Relaxed structures: P42/nmc ZrO2(100) on Pnnm FeAs2(010)

4 cells of ZrO2(100) on 5 of FeAs2(010), with [001] along [100]; the film is strained by +0.8% and −0.5% in the plane and +0.2% along its normal. The learned potential PET-MAD placed the film on the substrate, for up to three pairs of terminations. DFT then relaxed up to 6 Å on each side of the interface, with the rest of the substrate held and the rest of the film rigid, and the same atoms of each slab alone.

The interface (80 As, 40 Fe, 88 O and 44 Zr atoms), relaxed in r2SCAN+rVV10:
252
Lattice="0 5.2411 0 -14.3178 0 0 0 0 56" pbc="T T F"
As -14.315 4.291 6.907
As -11.451 4.291 6.907
As -8.588 4.291 6.907
As -5.724 4.291 6.907
As -2.861 4.291 6.907
Fe -12.887 2.688 7.865
Fe -10.023 2.688 7.865
Fe -7.16 2.688 7.865
Fe -4.296 2.688 7.865
Fe -1.433 2.688 7.865
As -14.313 0.962 8.549
As -11.449 0.962 8.549
As -8.586 0.962 8.549
As -5.722 0.962 8.549
As -2.859 0.962 8.549
As -12.884 3.563 9.937
As -10.021 3.563 9.937
As -7.157 3.563 9.937
As -4.294 3.563 9.937
As -1.43 3.563 9.937
Fe -14.315 0.005 10.726
Fe -11.451 0.005 10.726
Fe -8.588 0.005 10.726
Fe -5.724 0.005 10.726
Fe -2.861 0.005 10.726
As -12.884 1.667 11.542
As -10.02 1.667 11.542
As -7.157 1.667 11.542
As -4.293 1.667 11.542
As -1.43 1.667 11.542
As -11.454 4.306 12.862
As -8.591 4.306 12.862
As -5.727 4.306 12.862
As -2.864 4.306 12.862
As 0 4.306 12.862
Fe -12.886 2.621 13.68
Fe -10.022 2.621 13.68
Fe -7.159 2.621 13.68
Fe -4.295 2.621 13.68
Fe -1.432 2.621 13.68
As -11.454 0.936 14.498
As -8.591 0.936 14.498
As -5.727 0.936 14.498
As -2.864 0.936 14.498
As 0 0.936 14.498
As -12.886 3.556 15.838
As -10.022 3.556 15.838
As -7.159 3.556 15.838
As -4.295 3.556 15.838
As -1.432 3.556 15.838
Fe -11.454 0 16.657
Fe -8.591 0 16.657
Fe -5.727 0 16.657
Fe -2.864 0 16.657
Fe 0 0 16.657
As -12.886 1.685 17.474
As -10.022 1.685 17.474
As -7.159 1.685 17.474
As -4.295 1.685 17.474
As -1.432 1.685 17.474
As -11.454 4.306 18.814
As -8.591 4.306 18.814
As -5.727 4.306 18.814
As -2.864 4.306 18.814
As 0 4.306 18.814
Fe -12.886 2.621 19.633
Fe -10.022 2.621 19.633
Fe -7.159 2.621 19.633
Fe -4.295 2.621 19.633
Fe -1.432 2.621 19.633
As -11.454 0.936 20.45
As -8.591 0.936 20.45
As -5.727 0.936 20.45
As -2.864 0.936 20.45
As 0 0.936 20.45
As -12.886 3.556 21.791
As -10.022 3.556 21.791
As -7.159 3.556 21.791
As -4.295 3.556 21.791
As -1.432 3.556 21.791
Fe -11.454 0 22.609
Fe -8.591 0 22.609
Fe -5.727 0 22.609
Fe -2.864 0 22.609
Fe 0 0 22.609
As -12.886 1.685 23.427
As -10.022 1.685 23.427
As -7.159 1.685 23.427
As -4.295 1.685 23.427
As -1.432 1.685 23.427
As -5.732 4.287 24.741
As -2.859 4.287 24.741
As -14.314 4.277 24.751
As -11.454 4.302 24.777
As -8.595 4.277 24.751
Fe -12.875 2.622 25.594
Fe -10.034 2.622 25.594
Fe -7.173 2.606 25.586
Fe -4.296 2.625 25.566
Fe -1.417 2.606 25.586
As -14.303 0.915 26.361
As -11.455 0.935 26.432
As -8.605 0.915 26.361
As -5.719 0.927 26.357
As -2.872 0.927 26.357
As -7.131 3.604 27.711
As -4.296 3.603 27.723
As -1.46 3.605 27.711
As -12.889 3.613 27.766
As -10.02 3.614 27.766
Fe -8.515 0.02 28.529
Fe -0.074 0.021 28.532
Fe -5.731 5.238 28.51
Fe -2.86 5.238 28.51
Fe -11.456 0.11 28.669
As -7.124 1.633 29.133
As -1.468 1.634 29.131
As -4.296 1.608 29.155
As -12.978 1.732 29.306
As -9.931 1.731 29.303
O -7.309 2.299 30.822
O -1.286 2.299 30.82
O -4.297 2.441 30.823
O -11.448 5.126 30.791
O -0.61 4.935 31.05
Zr -13.127 3.944 31.068
Zr -9.775 3.934 31.068
Zr -6.089 4.092 31.142
Zr -2.498 4.095 31.14
O -7.978 4.931 31.055
O -4.294 4.99 31.388
O -11.457 2.811 31.627
Zr -7.876 1.266 32.726
Zr -0.709 1.27 32.723
O -13.649 2.874 32.748
O -13.184 0.184 32.813
O -9.718 0.173 32.818
O -6.138 0.236 32.844
O -2.447 0.24 32.842
Zr -11.446 1.21 32.816
Zr -4.293 1.333 32.767
O -5.986 2.836 32.843
O -2.605 2.839 32.842
O -9.27 2.859 32.751
O -11.454 2.25 34.55
O -7.835 2.187 34.626
O -0.753 2.188 34.626
Zr -13.283 3.815 34.623
Zr -9.625 3.814 34.622
O -11.453 4.828 34.647
O -7.882 4.84 34.622
O -0.706 4.843 34.621
O -4.293 4.891 34.591
O -4.295 2.251 34.662
Zr -6.065 3.823 34.65
Zr -2.522 3.823 34.65
O -13.243 0.139 36.412
O -9.663 0.139 36.412
O -6.084 0.139 36.412
O -2.504 0.139 36.412
Zr -11.453 1.182 36.412
Zr -7.874 1.182 36.412
Zr -4.294 1.182 36.412
Zr -0.715 1.182 36.412
O -13.243 2.763 36.412
O -9.663 2.763 36.412
O -6.084 2.763 36.412
O -2.504 2.763 36.412
O -11.453 2.217 38.214
O -7.874 2.217 38.214
O -4.294 2.217 38.214
O -0.715 2.217 38.214
Zr -13.243 3.797 38.215
Zr -9.663 3.797 38.215
Zr -6.084 3.797 38.215
Zr -2.504 3.797 38.215
O -11.453 4.84 38.215
O -7.874 4.84 38.215
O -4.294 4.84 38.215
O -0.715 4.84 38.215
O -13.243 0.139 40.017
O -9.663 0.139 40.017
O -6.084 0.139 40.017
O -2.504 0.139 40.017
Zr -11.453 1.182 40.017
Zr -7.874 1.182 40.017
Zr -4.294 1.182 40.017
Zr -0.715 1.182 40.017
O -13.243 2.763 40.017
O -9.663 2.763 40.017
O -6.084 2.763 40.017
O -2.504 2.763 40.017
O -11.453 2.217 41.819
O -7.874 2.217 41.819
O -4.294 2.217 41.819
O -0.715 2.217 41.819
Zr -13.243 3.797 41.819
Zr -9.663 3.797 41.819
Zr -6.084 3.797 41.819
Zr -2.504 3.797 41.819
O -11.453 4.84 41.819
O -7.874 4.84 41.819
O -4.294 4.84 41.819
O -0.715 4.84 41.819
O -13.243 0.139 43.621
O -9.663 0.139 43.621
O -6.084 0.139 43.621
O -2.504 0.139 43.621
Zr -11.453 1.182 43.621
Zr -7.874 1.182 43.621
Zr -4.294 1.182 43.621
Zr -0.715 1.182 43.621
O -13.243 2.763 43.621
O -9.663 2.763 43.621
O -6.084 2.763 43.621
O -2.504 2.763 43.621
Zr -13.24 3.858 45.302
Zr -9.661 3.858 45.302
Zr -6.081 3.858 45.302
Zr -2.502 3.858 45.302
O -11.452 4.814 45.311
O -7.873 4.814 45.311
O -4.293 4.814 45.311
O -0.714 4.814 45.311
O -11.456 2.205 45.466
O -7.876 2.205 45.466
O -4.297 2.205 45.466
O -0.717 2.205 45.466
O -13.244 3.051 47.244
O -9.665 3.051 47.244
O -6.085 3.051 47.244
O -2.506 3.051 47.244
O -13.241 0.475 47.289
O -9.662 0.475 47.289
O -6.082 0.475 47.289
O -2.503 0.475 47.289
Zr -11.452 1.667 47.545
Zr -7.873 1.667 47.545
Zr -4.293 1.667 47.545
Zr -0.714 1.667 47.545
Zr -13.243 4.342 48.796
Zr -9.664 4.342 48.796
Zr -6.084 4.342 48.796
Zr -2.505 4.342 48.796
O -11.454 0.238 49.146
O -7.874 0.238 49.146
O -4.295 0.238 49.146
O -0.715 0.238 49.146
O -11.454 3.016 49.086
O -7.874 3.016 49.086
O -4.295 3.016 49.086
O -0.715 3.016 49.086

The strained slab of P42/nmc ZrO2(100) alone (88 O and 44 Zr atoms), relaxed in r2SCAN+rVV10:
132
Lattice="0 5.2411 0 -14.3178 0 0 0 0 32" pbc="T T F"
O -11.454 0.244 6.887
O -7.873 0.244 6.887
O -4.294 0.244 6.886
O -0.715 0.244 6.887
O -11.453 3.015 6.947
O -7.874 3.015 6.948
O -4.294 3.014 6.947
O -0.715 3.014 6.947
Zr -13.243 4.337 7.227
Zr -9.663 4.336 7.227
Zr -6.084 4.337 7.227
Zr -2.505 4.336 7.227
Zr -11.453 1.659 8.482
Zr -7.874 1.659 8.482
Zr -4.294 1.659 8.482
Zr -0.715 1.659 8.482
O -13.243 0.457 8.743
O -9.663 0.457 8.743
O -6.084 0.457 8.744
O -2.505 0.457 8.743
O -13.243 3.034 8.773
O -9.664 3.034 8.773
O -6.084 3.034 8.773
O -2.505 3.034 8.773
O -11.453 2.211 10.554
O -7.874 2.21 10.554
O -4.294 2.21 10.554
O -0.715 2.211 10.554
Zr -13.244 3.857 10.712
Zr -9.665 3.857 10.712
Zr -6.085 3.857 10.712
Zr -2.505 3.857 10.712
O -11.454 4.818 10.703
O -7.874 4.818 10.703
O -4.295 4.817 10.703
O -0.715 4.818 10.703
O -13.243 0.135 12.399
O -9.664 0.135 12.399
O -6.085 0.135 12.399
O -2.505 0.135 12.399
Zr -11.454 1.178 12.399
Zr -7.874 1.178 12.399
Zr -4.295 1.178 12.399
Zr -0.715 1.178 12.399
O -13.244 2.759 12.399
O -9.664 2.759 12.399
O -6.085 2.759 12.399
O -2.505 2.759 12.399
O -11.454 2.213 14.201
O -7.874 2.213 14.201
O -4.295 2.213 14.201
O -0.715 2.213 14.201
Zr -13.243 3.793 14.201
Zr -9.664 3.793 14.201
Zr -6.085 3.793 14.201
Zr -2.505 3.793 14.201
O -11.454 4.836 14.201
O -7.874 4.836 14.201
O -4.295 4.836 14.201
O -0.715 4.836 14.201
O -13.243 0.135 16.003
O -9.664 0.135 16.003
O -6.085 0.135 16.003
O -2.505 0.135 16.003
Zr -11.454 1.178 16.003
Zr -7.874 1.178 16.003
Zr -4.295 1.178 16.003
Zr -0.715 1.178 16.003
O -13.244 2.759 16.003
O -9.664 2.759 16.003
O -6.085 2.759 16.003
O -2.505 2.759 16.003
O -11.454 2.213 17.805
O -7.874 2.213 17.805
O -4.295 2.213 17.805
O -0.715 2.213 17.805
Zr -13.243 3.793 17.805
Zr -9.664 3.793 17.805
Zr -6.085 3.793 17.805
Zr -2.505 3.793 17.805
O -11.454 4.836 17.805
O -7.874 4.836 17.805
O -4.295 4.836 17.805
O -0.715 4.836 17.805
O -13.243 0.135 19.608
O -9.664 0.135 19.608
O -6.085 0.135 19.608
O -2.505 0.135 19.608
Zr -11.454 1.178 19.608
Zr -7.874 1.178 19.608
Zr -4.295 1.178 19.608
Zr -0.715 1.178 19.608
O -13.244 2.759 19.608
O -9.664 2.759 19.608
O -6.085 2.759 19.608
O -2.505 2.759 19.608
Zr -13.241 3.854 21.289
Zr -9.661 3.854 21.289
Zr -6.082 3.854 21.289
Zr -2.502 3.854 21.289
O -11.453 4.81 21.297
O -7.874 4.81 21.297
O -4.294 4.81 21.297
O -0.715 4.81 21.297
O -11.456 2.201 21.453
O -7.877 2.201 21.453
O -4.298 2.201 21.453
O -0.718 2.201 21.453
O -13.245 3.047 23.23
O -9.665 3.047 23.23
O -6.086 3.047 23.23
O -2.507 3.047 23.23
O -13.242 0.471 23.275
O -9.663 0.471 23.275
O -6.083 0.471 23.275
O -2.504 0.471 23.275
Zr -11.453 1.663 23.532
Zr -7.874 1.663 23.532
Zr -4.294 1.663 23.532
Zr -0.715 1.663 23.532
Zr -13.244 4.338 24.783
Zr -9.664 4.338 24.783
Zr -6.085 4.338 24.783
Zr -2.505 4.338 24.783
O -11.454 0.234 25.132
O -7.875 0.234 25.132
O -4.296 0.234 25.132
O -0.716 0.234 25.132
O -11.454 3.012 25.073
O -7.875 3.012 25.073
O -4.295 3.012 25.073
O -0.716 3.012 25.073
